Relaxed surfaces of CaYAlSiO6 (Pc)

Miller indices refer to the conventional cell with roughly a = 7.3 Å, b = 5.1 Å, c = 5.2 Å, beta = 90.2°. A slab's termination, or an adsorbate's site, needn't be the most stable one. Unless it was free, the lattice is the bulk crystal's, which may come from another functional.

A (111) slab (8 Al, 8 Ca, 48 O, 8 Si and 8 Y atoms), relaxed in r2SCAN with the first 30 atoms held:
80
Lattice="7.2946 0 0 3.6206 8.1682 0 0 0 28.3824" pbc="T T F"
O 6.583 3.244 11.817
Si 4.754 3.6 11.833
Si 8.43 3.613 11.807
O 4.957 7.904 11.924
O 4.992 5.195 12.406
Y 3.045 1.02 12.706
Y 6.725 1.034 12.677
O 8.227 5.01 12.775
O 10.225 6.835 13.163
O 1.284 2.5 13.295
Al 4.755 6.792 13.412
Al 8.407 6.794 13.407
O 4.57 2.951 13.523
O 6.579 6.993 13.736
O 4.966 0.54 14.076
Ca 6.48 4.449 14.215
Ca 2.885 4.472 14.168
O 0.872 0.339 14.474
O 6.59 2.219 14.979
O 4.522 5.91 15.003
O 2.942 1.606 15.076
Si 1.113 1.962 15.091
Si 4.788 1.975 15.066
O 8.61 6.266 15.183
O 8.645 3.557 15.665
Y 6.704 7.564 15.936
O 4.585 3.372 16.034
Y 10.319 7.55 15.965
O 6.584 5.197 16.422
O 4.937 0.863 16.554
O 3.86 4.373 7.879
Ca 10.217 7.917 7.862
O 8.447 3.706 8.026
O 6.446 5.261 8.357
O 0.934 1.107 8.451
O 5.029 1.394 8.579
Si 8.062 5.097 8.707
O 8.808 6.499 8.701
Y 2.865 2.405 8.811
Si 4.867 5.134 8.821
Y 6.754 2.604 9.434
O 4.456 6.618 9.384
O 2.974 0.266 9.871
Al 1.188 0.265 10.092
O 5.032 4.161 10.138
Al 4.728 0.47 10.182
O 8.089 4.681 10.325
O 6.602 0.401 10.373
O 1.33 2.226 10.735
Ca 2.759 6.114 11.01
Ca 6.507 6.186 11.093
O 4.54 1.974 11.22
O 2.926 3.9 11.708
O 8.21 7.538 11.672
O 0.985 1.343 16.747
Al 8.4 5.15 16.693
Al 4.785 5.21 16.756
O 2.952 5.337 17.056
O 4.926 7.087 17.26
Ca 6.582 2.822 17.372
Ca 2.787 2.759 17.58
O 8.198 6.83 17.707
O 6.622 0.096 18.215
O 2.948 0.435 18.218
O 8.214 4.195 18.225
Si 4.758 0.352 18.33
Si 1.15 0.303 18.381
O 5.109 4.758 18.577
O 4.914 1.983 18.793
O 0.999 1.809 19.288
Y 2.747 5.988 19.254
Y 6.71 6.302 19.411
Al 4.811 3.462 19.741
O 4.681 7.426 19.802
Al 8.284 3.599 19.907
O 8.463 7.853 19.904
O 3.058 3.732 19.961
Ca 6.577 1.009 20.503
O 6.416 3.291 20.536
O 8.29 5.28 20.523

A (010) slab (4 Al, 4 Ca, 24 O, 4 Si and 4 Y atoms), relaxed in r2SCAN with the first 16 atoms held:
40
Lattice="5.1622 0 0 -0.0296 7.2981 0 0 0 25.3342" pbc="T T F"
O 0.314 7.197 11.087
Ca 2.775 0.044 11.416
Al 0.303 1.777 11.382
Y 3.031 3.601 11.356
Si 0.29 5.514 11.398
O 0.245 3.787 11.694
O 4.005 1.704 12.501
O 4.013 5.693 12.53
O 1.423 1.704 12.834
O 1.432 5.693 12.804
O 2.826 3.787 13.64
Ca 0.194 0.044 13.918
Si 2.871 5.514 13.936
Al 2.885 1.777 13.952
Y 0.45 3.601 13.979
O 2.895 7.197 14.247
O 1.228 2.008 7.766
O 0.995 5.699 7.792
O 3.211 4.422 7.983
Y 0.065 3.818 8.488
Ca 0.039 0.165 8.664
Si 2.37 5.615 8.656
Al 2.537 1.708 8.838
O 2.862 7.208 8.803
O 4.129 2.132 9.634
O 4.388 5.211 10.096
O 1.791 5.194 10.195
O 1.701 2.048 10.327
O 4.282 2.048 15.008
O 4.372 5.194 15.139
O 1.807 5.211 15.238
O 1.548 2.132 15.701
Al 5.118 1.708 16.496
O 0.281 7.208 16.531
Ca 2.62 0.165 16.671
Si 4.951 5.615 16.678
Y 2.646 3.818 16.846
O 0.63 4.422 17.351
O 3.576 5.699 17.542
O 3.809 2.008 17.569

A (111) slab (8 Al, 8 Ca, 48 O, 8 Si and 8 Y atoms), relaxed in r2SCAN with the first 30 atoms held:
80
Lattice="7.2946 0 0 3.6206 8.1682 0 0 0 28.8173" pbc="T T F"
O 6.584 5.197 12.148
O 4.937 0.863 12.28
Al 4.765 5.157 12.392
Al 8.408 5.154 12.396
O 0.928 1.313 12.508
O 2.938 5.355 12.721
O 4.945 7.07 13.06
Ca 2.838 2.811 13.199
Ca 6.538 2.834 13.152
O 8.146 6.869 13.459
O 2.948 0.581 13.964
O 8.175 4.272 13.988
Si 1.147 0.337 14.051
Si 4.766 0.324 14.076
O 10.216 8.136 14.06
O 4.968 4.628 14.168
O 5.003 1.919 14.65
Y 3.062 5.926 14.92
Y 6.677 5.912 14.949
O 0.943 1.734 15.019
O 2.942 3.559 15.407
O 4.916 7.393 15.539
Al 4.766 3.516 15.655
Al 8.419 3.519 15.651
O 8.202 7.843 15.766
O 6.591 3.717 15.98
O 8.598 5.432 16.319
Ca 2.897 1.196 16.411
Ca 6.492 1.173 16.458
O 4.505 5.231 16.718
O 1.247 0.074 7.729
Y 2.92 1.106 8.642
Y 6.809 1.097 8.59
O 8.219 5.133 8.583
O 10.197 6.987 8.766
O 1.26 2.422 9.193
O 4.546 2.819 9.18
Al 8.43 6.724 9.239
Al 4.7 7.042 9.174
O 6.555 7.083 9.339
O 4.91 0.463 9.685
Ca 2.751 4.407 9.702
Ca 6.552 4.453 9.892
O 0.855 0.288 10.33
O 4.524 5.825 10.53
O 6.55 2.164 10.684
Si 4.761 2.01 10.766
O 2.95 1.577 10.88
Si 1.111 1.967 10.887
O 8.6 6.312 10.974
O 8.623 3.568 11.411
O 4.587 3.381 11.742
Y 6.722 7.563 11.73
Y 10.285 7.533 11.807
O 10.22 7.118 17.121
O 4.547 2.64 17.188
O 6.572 6.488 17.28
Si 8.42 6.913 17.328
Si 4.762 6.876 17.355
O 8.56 2.98 17.503
O 1.293 0.322 17.79
Y 2.997 4.217 18.117
O 4.64 0.157 18.272
Y 6.743 4.232 18.257
O 8.649 5.826 18.697
Al 4.707 1.92 18.798
O 6.541 1.904 18.827
Al 1.236 1.641 19.044
O 4.504 6.261 19.006
O 2.986 2.14 19.22
O 4.9 3.842 19.557
Ca 10.17 7.88 19.796
O 7.645 4.231 20.302
Si 4.505 5.229 20.34
Si 8.582 5.5 20.371
O 1.007 0.743 20.53
O 2.873 5.036 20.538
O 8.35 6.905 21.082
Ca 6.246 7.779 21.334
O 5.252 5.864 21.545

A (11-1) slab (8 Al, 8 Ca, 48 O, 8 Si and 8 Y atoms), relaxed in r2SCAN with the first 29 atoms held:
80
Lattice="7.2946 0 0 3.6321 8.1495 0 0 0 28.318" pbc="T T F"
Al 8.44 6.149 11.822
Al 4.787 6.151 11.826
O 4.958 1.859 11.922
O 6.612 6.532 11.86
O 5.024 4.389 12.5
Y 3.104 0.484 12.724
Y 6.719 0.499 12.753
O 8.259 4.572 12.87
O 2.969 3.037 13.159
O 8.642 7.252 13.311
Si 4.787 2.972 13.431
Si 8.462 2.96 13.406
O 4.554 6.895 13.487
O 6.616 2.746 13.707
O 1.345 1.306 13.959
Ca 2.918 5.363 14.135
Ca 6.512 5.387 14.183
O 4.546 1.504 14.359
O 6.616 7.601 14.909
O 4.602 3.934 14.965
O 6.633 0.005 15.127
Al 4.798 7.772 15.088
Al 8.44 7.774 15.092
O 8.611 3.482 15.189
O 8.677 6.012 15.766
Y 3.078 2.122 16.019
Y 6.757 2.107 15.99
O 4.618 6.195 16.136
O 6.623 4.66 16.425
Ca 6.721 1.889 7.925
O 8.32 6.255 8.012
O 6.467 4.161 8.097
O 3.077 4.745 8.473
O 4.892 0.687 8.587
Al 8.376 4.569 8.583
O 1.049 0.192 8.733
Al 4.806 4.404 8.76
O 8.521 2.764 9.189
Y 10.171 6.905 9.317
Y 6.812 7.175 9.283
O 4.696 2.968 9.747
O 5.064 5.711 9.936
Si 1.139 1.237 10.13
Si 4.865 1.321 10.15
O 6.653 1.435 10.171
O 8.211 5.177 10.276
O 2.946 1.142 10.425
Ca 2.78 3.66 10.832
O 8.602 7.789 10.785
Ca 6.631 3.692 10.938
O 4.589 8.044 11.261
O 2.976 5.921 11.647
O 8.3 2.346 11.784
Si 4.773 4.54 16.491
O 1.361 0.723 16.607
Si 8.454 4.583 16.64
O 4.645 0.362 16.836
O 3.032 4.423 17.03
Ca 6.544 7.047 17.242
O 5.041 3.091 17.345
Ca 10.201 7.081 17.426
O 8.26 3.164 17.599
O 6.66 1.221 18.239
O 8.173 5.616 18.168
Al 1.23 1.271 18.423
O 3.046 1.547 18.384
Al 4.831 1.141 18.549
O 4.932 7.605 18.921
Y 6.606 3.542 19.168
O 4.729 5.052 19.329
Y 3.065 3.498 19.491
O 8.779 7.69 19.551
Si 8.293 6.151 19.739
O 8.279 2.22 20.014
O 5.019 2.292 19.995
Si 5.128 6.452 20.095
O 6.757 6.106 20.297
O 9.2 5.096 20.479
Ca 6.873 0.591 20.814
O 4.368 6.96 21.372

A (001) slab (4 Al, 4 Ca, 24 O, 4 Si and 4 Y atoms), relaxed in r2SCAN with the first 16 atoms held:
40
Lattice="5.154 0 0 0 7.2982 0 0 0 25.3715" pbc="T T F"
Ca 1.251 7.276 11.298
O 3.574 0.124 11.447
Si 3.885 1.806 11.416
O 4.181 3.533 11.364
Al 3.869 5.543 11.415
Y 1.311 3.72 11.569
O 0.167 5.621 12.534
O 0.137 1.632 12.559
O 2.696 2.138 12.812
O 2.721 5.224 12.848
O 0.973 3.544 13.945
Ca 3.903 7.287 13.879
O 1.58 0.134 14.028
Si 1.269 1.817 13.997
Al 1.285 5.554 13.996
Y 3.843 3.731 14.15
O 3.077 1.937 7.84
O 2.964 5.369 7.821
Ca 4.102 0.017 8.457
O 0.962 3.264 8.464
O 1.398 0.206 8.674
Si 1.74 1.847 8.771
Al 1.594 5.63 8.849
Y 3.994 3.673 8.878
O 5.139 5.551 9.75
O 4.888 1.609 10.05
O 2.375 2.114 10.319
O 2.457 5.23 10.345
O 5.073 5.659 15.099
O 4.932 1.71 15.174
O 2.325 2.117 15.308
O 2.691 5.169 15.762
Al 4.237 5.671 16.632
Ca 1.557 7.149 16.562
Si 4.437 1.628 16.792
O 3.777 0.113 16.909
Y 1.618 3.49 16.974
O 3.728 2.998 17.259
O 0.678 1.593 17.621
O 0.443 5.275 17.611

A (21-1) slab (8 Al, 8 Ca, 48 O, 8 Si and 8 Y atoms), relaxed in r2SCAN with the first 32 atoms held:
80
Lattice="7.2946 0 0 -0.0094 10.3039 0 0 0 25.5396" pbc="T T F"
O 2.958 0.811 11.193
Ca 2.906 3.328 11.382
Ca 6.501 3.365 11.419
O 6.605 5.696 11.406
O 2.959 6.289 11.437
Si 1.156 0.817 11.452
Si 4.775 0.836 11.472
Al 1.134 5.918 11.525
Al 4.786 5.914 11.521
Y 3.083 8.557 11.589
Y 6.698 8.58 11.612
O 6.604 0.709 11.805
O 1.324 9.727 12.5
O 4.591 2.235 12.622
O 4.989 7.432 12.584
O 1.371 4.459 12.723
O 4.526 10.042 12.817
O 0.901 7.149 12.865
O 1.305 1.877 12.977
O 4.606 4.751 13.015
O 6.611 3.386 13.776
Si 4.809 3.391 14.035
Ca 2.859 5.94 14.002
Ca 6.559 5.902 13.965
O 2.963 8.27 13.99
O 6.612 8.864 14.02
Si 1.134 3.411 14.055
Al 1.145 8.489 14.105
Al 4.787 8.492 14.108
Y 6.746 0.827 14.173
Y 3.066 0.85 14.196
O 2.963 3.284 14.388
O 1.131 1.722 7.827
O 4.774 5.084 7.862
O 4.691 9.869 7.88
O 1.148 6.933 8.005
Ca 6.651 0.896 8.605
O 6.782 8.694 8.606
Ca 2.891 0.724 8.703
O 3.036 3.194 8.799
O 6.619 3.504 8.802
Al 1.193 3.093 8.932
Al 4.771 3.572 8.916
Y 6.665 5.778 8.859
Y 3.065 5.965 8.86
Si 1.083 8.269 9.049
Si 5.138 8.808 8.962
O 2.707 8.541 9.146
O 4.946 7.263 9.551
O 1.321 4.815 9.873
O 5.012 1.852 10.101
O 0.865 10.006 10.085
O 4.587 4.596 10.367
O 0.82 7.425 10.439
O 0.989 2.228 10.538
O 4.951 9.571 10.472
O 4.975 1.909 15.015
O 0.984 4.899 15.143
O 5.033 7.055 15.234
O 1.281 9.986 15.164
O 0.896 2.372 15.458
O 4.986 4.28 15.472
O 4.581 9.758 15.65
O 1.077 7.222 16.134
Al 4.76 1.03 16.615
O 2.92 1.234 16.617
Si 0.762 5.699 16.604
Al 1.225 0.644 16.697
Y 6.534 3.299 16.727
Y 3.134 3.582 16.719
O 6.644 0.874 16.759
Si 4.935 6.488 16.77
O 3.496 5.786 16.945
O 6.421 5.697 16.991
Ca 2.919 8.499 16.993
Ca 6.722 8.827 16.975
O 1.205 4.514 17.609
O 4.817 2.526 17.681
O 4.972 7.739 17.777
O 1.292 9.659 17.851

A (201) slab (8 Al, 8 Ca, 48 O, 8 Si and 8 Y atoms), relaxed in r2SCAN with the first 33 atoms held:
80
Lattice="5.154 0 0 0 12.6676 0 0 0 26.9306" pbc="T T F"
Ca 3.903 2.233 11.241
O 1.58 2.439 11.209
Al 3.869 11.882 11.234
Si 3.885 5.499 11.306
Y 3.843 8.842 11.322
O 0.973 8.567 11.356
O 0.167 0.172 11.819
O 2.696 6.828 11.845
O 0.137 6.329 12.111
O 2.721 0.198 12.325
Al 1.285 1.324 12.721
Ca 1.251 4.343 12.728
O 3.574 4.549 12.696
Si 1.269 7.608 12.793
O 4.181 10.677 12.843
Y 1.311 10.952 12.809
O 4.987 2.282 13.306
O 2.458 8.938 13.333
O 5.017 8.439 13.598
O 2.433 2.308 13.812
Al 3.869 3.434 14.208
Ca 3.903 6.453 14.215
O 1.58 6.658 14.183
O 0.973 0.119 14.33
Y 3.843 0.394 14.296
Si 3.885 9.718 14.28
O 0.167 4.392 14.793
O 2.696 11.048 14.82
O 0.137 10.549 15.085
O 2.721 4.417 15.299
Al 1.285 5.544 15.695
Ca 1.251 8.562 15.702
O 3.574 8.768 15.67
O 4.011 0.644 7.235
O 3.381 6.432 7.427
Ca 3.846 11.176 8.009
O 1.628 11.062 8.275
Y 3.907 4.654 8.378
Si 3.889 1.473 8.547
O 0.983 4.602 8.515
Al 3.918 7.668 8.461
O 0.246 8.499 8.672
O 2.751 2.659 8.815
O 0.127 2.212 9.092
O 2.702 8.575 9.314
Al 1.291 9.836 9.521
Ca 1.259 0.056 9.734
O 3.59 0.375 9.757
Si 1.253 3.467 9.778
O 4.222 6.471 9.875
Y 1.349 6.725 9.853
O 4.922 10.717 10.206
O 2.52 4.738 10.377
O 5.015 4.219 10.673
O 2.41 10.753 10.85
Y 1.284 2.487 15.687
Si 1.282 11.776 15.756
O 4.241 2.155 15.928
O 2.436 0.486 16.193
O 4.984 6.509 16.236
O 5.079 12.653 16.675
O 2.398 6.512 16.865
O 1.711 10.852 17.111
Si 3.665 1.08 17.192
O 0.85 4.168 17.264
Al 3.913 7.659 17.326
Y 3.845 4.718 17.37
O 2.72 2.572 17.72
Ca 4.024 10.742 17.656
O 0.196 8.654 17.775
O 2.708 8.645 18.48
Al 1.35 9.758 18.477
O 3.5 0.26 18.576
Si 1.531 3.39 18.598
O 4.381 6.387 18.699
Y 1.344 6.702 18.785
Ca 1.054 0.183 19.07
O 0.503 2.375 19.202
O 2.244 4.659 19.277
O 0.526 10.806 19.514

A (20-1) slab (8 Al, 8 Ca, 48 O, 8 Si and 8 Y atoms), relaxed in r2SCAN with the first 30 atoms held:
80
Lattice="5.154 0 0 0 12.6192 0 0 0 27.0972" pbc="T T F"
Si 3.885 9.179 11.349
Al 3.869 2.921 11.42
O 1.58 6.081 11.483
Y 3.843 12.26 11.51
O 0.137 8.143 11.864
O 2.721 1.564 11.984
O 0.167 2.05 12.128
O 2.696 8.227 12.423
O 4.181 10.215 12.733
Ca 1.251 4.013 12.771
Si 1.269 7.074 12.842
Al 1.285 0.816 12.913
O 3.574 3.975 12.976
Y 1.311 10.155 13.003
O 5.017 6.038 13.357
O 2.433 12.078 13.476
O 4.987 12.564 13.621
O 2.458 6.122 13.916
O 0.973 8.109 14.225
Ca 3.903 1.907 14.264
Si 3.885 4.968 14.335
Al 3.869 11.329 14.406
O 1.58 1.87 14.469
Y 3.843 8.049 14.496
O 0.137 3.932 14.85
O 2.721 9.972 14.969
O 0.167 10.458 15.114
O 2.696 4.016 15.409
O 4.181 6.003 15.718
Ca 1.251 12.421 15.757
O 4.3 8.26 7.444
O 2.904 1.922 7.814
Ca 4.004 10.28 7.995
O 4.879 12.463 8.135
O 0.804 3.652 8.454
Y 3.841 3.888 8.538
Si 3.688 0.768 8.588
Al 3.833 7.112 8.568
O 1.605 10.253 8.582
O 2.632 5.837 8.802
O 0.022 6.216 9.204
O 2.563 12.463 9.435
Ca 1.158 8.177 9.565
Al 1.219 4.982 9.726
Y 1.281 1.918 9.829
O 4.231 1.691 9.878
Si 1.382 11.119 9.932
O 3.47 8.16 10.044
O 4.958 10.231 10.318
O 2.487 3.71 10.45
O 4.998 4.146 10.719
O 2.47 10.359 11.026
O 0.887 12.282 11.116
Ca 3.886 6.083 11.279
Si 1.269 2.921 15.757
Y 1.283 6.155 15.885
Al 1.313 9.269 15.932
O 3.54 12.459 16.084
O 5.06 1.868 16.263
O 2.518 7.919 16.398
O 5.136 8.272 16.797
O 2.443 1.959 16.927
Si 3.992 0.994 17.243
O 0.929 3.92 17.207
Y 3.83 4.009 17.367
O 1.611 10.499 17.371
Al 3.772 7.223 17.644
Ca 3.871 10.202 17.629
O 2.59 5.799 17.885
O 0.017 12.495 17.919
O 5.1 6.075 18.415
O 4.185 2.044 18.589
Si 1.116 11.443 18.645
Al 1.269 5 18.681
Y 1.317 1.877 18.928
O 3.347 8.382 18.895
Ca 1.101 8.372 19.051
O 2.282 12.467 19.064
O 0.35 10.426 19.574
O 1.709 3.765 19.756
